Relaxed structures from a DFT study of the aqueous cleavage of the Si-Si bond of Si(SiH3)(OH)2-SiH3 (a cluster model of silicon) by water (helped by ethylenediamine); 3 further explicit waters

They can include metastable forms and fragments. Learned potentials proposed many of the starting structures.

The reactants' complex (2 C, 24 H, 2 N, 6 O and 3 Si atoms, singlet), relaxed in B3LYP-D4 in a continuum of water:
37
pbc="F F F"
O 0.35 -1.221 -0.243
Si 0.653 -0.255 -1.5
O 0.252 1.332 -1.142
Si 2.961 -0.3 -2.029
Si -0.652 -0.79 -3.398
O -1.737 -2.817 -0.248
N -0.913 0.034 1.789
C -0.051 0.706 2.802
C 0.472 2.061 2.353
N 1.376 1.987 1.196
O -3.724 -0.856 -0.297
O -2.309 1.59 -0.249
O 2.338 -1.89 1.389
H -1.705 -3.364 -1.047
H 0.685 1.632 -0.259
H 3.462 -1.691 -2.227
H 3.262 0.453 -3.281
H 3.782 0.313 -0.945
H -2.108 -0.591 -3.152
H -0.281 0.046 -4.575
H -0.458 -2.214 -3.793
H -0.907 -2.248 -0.282
H 1.799 2.904 1.037
H -1.473 -0.705 2.228
H -1.572 0.694 1.338
H 0.776 0.019 3.037
H -0.65 0.845 3.711
H 0.966 2.51 3.233
H -0.376 2.715 2.091
H 1.599 -1.666 0.753
H -2.689 2.473 -0.369
H -3.027 -1.551 -0.307
H -3.237 -0.007 -0.33
H -1.423 1.605 -0.69
H 2.155 1.353 1.397
H 2.766 -2.669 1.007
H -0.362 -0.434 1.001

The products' complex (2 C, 24 H, 2 N, 6 O and 3 Si atoms, singlet), relaxed in B3LYP-D4 in a continuum of water:
37
pbc="F F F"
O 0.402 -1.969 0.805
Si 0.028 -0.721 1.819
O 0.894 0.587 1.479
Si -2.271 -0.219 1.747
Si -1.876 -3.241 -1.327
O -1.385 3.436 -0.028
N 0.57 1.593 -1.018
C 0.043 0.571 -1.962
C 1.115 -0.384 -2.464
N 1.759 -1.152 -1.389
O -0.011 2.936 2.267
O 0.239 -1.293 3.375
O 3.476 0.373 0.843
H 0.853 -1.697 -0.064
H -2.017 -3.945 -0.031
H -2.667 0.69 2.862
H -3.145 -1.423 1.839
H -2.623 0.481 0.48
H -2.85 -3.816 -2.292
H -2.166 -1.799 -1.159
H -0.507 -3.426 -1.864
H -2.232 2.966 -0.001
H -0.986 3.296 0.87
H 1.401 2.065 -1.392
H -0.151 2.321 -0.82
H -0.758 0.032 -1.439
H -0.402 1.099 -2.816
H 1.852 0.183 -3.064
H 0.618 -1.088 -3.147
H 2.521 0.466 1.127
H 2.467 -0.587 -0.91
H -0.519 2.811 3.082
H 0.343 2.023 2.03
H 1.106 -1.673 3.592
H 2.259 -1.947 -1.79
H 3.82 1.277 0.825
H 0.799 1.175 -0.065

An intermediate (2 C, 24 H, 2 N, 6 O and 3 Si atoms, singlet), relaxed in B3LYP-D4 in a continuum of water:
37
pbc="F F F"
O -0.013 -0.958 -0.281
Si 0.368 -0.173 -1.668
O -0.779 0.053 -2.915
Si 1.139 -2.204 -2.86
Si 2.531 0.823 -1.846
O 1.931 -0.971 1.494
N -1.797 -0.212 1.442
C -1.199 0.255 2.716
C -0.503 1.6 2.599
N 0.648 1.589 1.655
O -0.713 -3.472 -0.001
O -0.219 1.484 -0.897
O -2.797 1.877 -0.281
H 1.203 -1.06 0.803
H -1.315 0.853 -2.792
H 1.799 -1.983 -4.199
H 2.189 -2.982 -2.11
H 0.11 -3.262 -3.178
H 2.978 1.598 -0.644
H 3.625 -0.159 -2.12
H 2.594 1.801 -2.98
H 1.686 -1.581 2.205
H 1.231 2.422 1.791
H -2.388 0.515 0.995
H -1.034 -0.504 0.693
H -0.499 -0.519 3.061
H -1.996 0.355 3.466
H -0.129 1.876 3.594
H -1.2 2.381 2.265
H -3.349 1.556 -1.009
H 0.326 1.589 0.635
H -0.435 -2.519 -0.172
H -1.026 -3.799 -0.856
H 0.025 2.269 -1.41
H 1.25 0.748 1.786
H -1.855 1.748 -0.59
H -2.386 -1.034 1.609

An intermediate (2 C, 24 H, 2 N, 6 O and 3 Si atoms, singlet), relaxed in B3LYP-D4 in a continuum of water:
37
pbc="F F F"
O -0.675 -1.063 -0.388
Si -0.175 -0.201 -1.751
O 1.459 0.286 -1.989
Si -1.754 0.307 -3.452
Si 0.223 -2.45 -2.804
O 1.041 -2.506 1.094
N -2.162 -0.032 1.646
C -1.488 0.408 2.874
C -0.782 1.741 2.7
N 0.323 1.68 1.706
O 3.278 1.112 -0.142
O -0.483 1.332 -0.883
O 2.35 -0.278 2.075
H 1.555 -3.081 0.508
H 1.984 -0.333 -2.517
H -3.063 -0.345 -3.134
H -2.069 1.753 -3.677
H -1.355 -0.241 -4.785
H 0.943 -2.49 -4.128
H 0.973 -3.47 -1.986
H -1.073 -3.15 -3.11
H 0.408 -2.028 0.494
H 0.846 2.563 1.699
H -2.848 0.667 1.351
H -1.185 -0.571 0.334
H -0.758 -0.364 3.167
H -2.19 0.527 3.719
H -0.352 2.055 3.661
H -1.486 2.519 2.368
H 2.785 0.145 1.299
H -0.017 1.525 0.714
H 2.582 0.878 -0.807
H 3.141 2.054 0.042
H -0.245 2.12 -1.392
H 1.012 0.924 1.932
H 1.951 -1.11 1.725
H -2.694 -0.884 1.836

An intermediate (2 C, 24 H, 2 N, 6 O and 3 Si atoms, singlet), relaxed in B3LYP-D4 in a continuum of water:
37
pbc="F F F"
O -0.246 -0.633 1.391
Si -1.644 -0.727 0.553
O -1.488 0.06 -0.887
Si -3.447 0.136 1.785
Si -1.92 3.239 -0.582
O -0.113 -3.55 -1.647
N 1.208 1.5 1.078
C 2.374 1.401 0.185
C 2.006 1.407 -1.289
N 1.246 0.201 -1.723
O 2.255 -2.29 -0.964
O 1.854 -2.307 1.783
O -1.823 -2.35 0.236
H 0.336 0.237 1.246
H -1.694 1.075 -0.865
H -3.094 1.481 2.312
H -4.672 0.265 0.951
H -3.764 -0.746 2.942
H -1.592 4.263 -1.664
H -3.174 3.917 -0.041
H -0.947 3.762 0.475
H -0.131 -4.508 -1.499
H -0.723 -3.177 -0.972
H 0.625 2.304 0.821
H 1.528 1.68 2.032
H 3.067 2.245 0.336
H 2.925 0.48 0.431
H 2.929 1.44 -1.883
H 1.401 2.29 -1.543
H 1.698 -0.7 -1.411
H 0.26 0.194 -1.382
H 2.21 -2.326 0.021
H 1.465 -2.808 -1.25
H 1.191 0.168 -2.748
H 1.02 -1.78 1.703
H 1.575 -3.179 2.101
H -2.7 -2.665 -0.033

An intermediate (2 C, 24 H, 2 N, 6 O and 3 Si atoms, singlet), relaxed in B3LYP-D4 in a continuum of water:
37
pbc="F F F"
O -0.383 -0.342 -1.317
Si -1.133 -1.65 -0.77
O -2.209 -2.293 -1.871
Si 0.474 -3.252 -0.149
Si -0.278 -0.943 3.2
O -2.154 -1.343 0.507
N 1.445 0.886 0.3
C 0.984 2.298 0.37
C -0.504 2.4 0.666
N -1.344 2.032 -0.506
O 1.692 -0.518 -2.986
O 3.699 0.386 -1.357
O -3.791 0.884 0.365
H -2.332 1.878 -0.214
H -1.882 -2.415 -2.775
H 1.56 -2.63 0.658
H -0.091 -4.376 0.65
H 1.12 -3.854 -1.353
H -0.575 -0.057 4.408
H 0.275 -2.135 3.977
H 1.083 -0.318 2.867
H 1.442 0.442 1.232
H -1.662 -1.21 1.385
H 0.809 0.313 -0.326
H 2.4 0.811 -0.112
H 1.229 2.781 -0.586
H 1.548 2.803 1.165
H -0.785 1.733 1.494
H -0.749 3.43 0.956
H -1.025 1.106 -0.936
H -1.317 2.757 -1.232
H 0.885 -0.49 -2.393
H 1.788 -1.449 -3.238
H 4.116 1.151 -1.781
H 3.04 0.049 -2.018
H -4.092 1.094 1.262
H -3.283 0.041 0.456
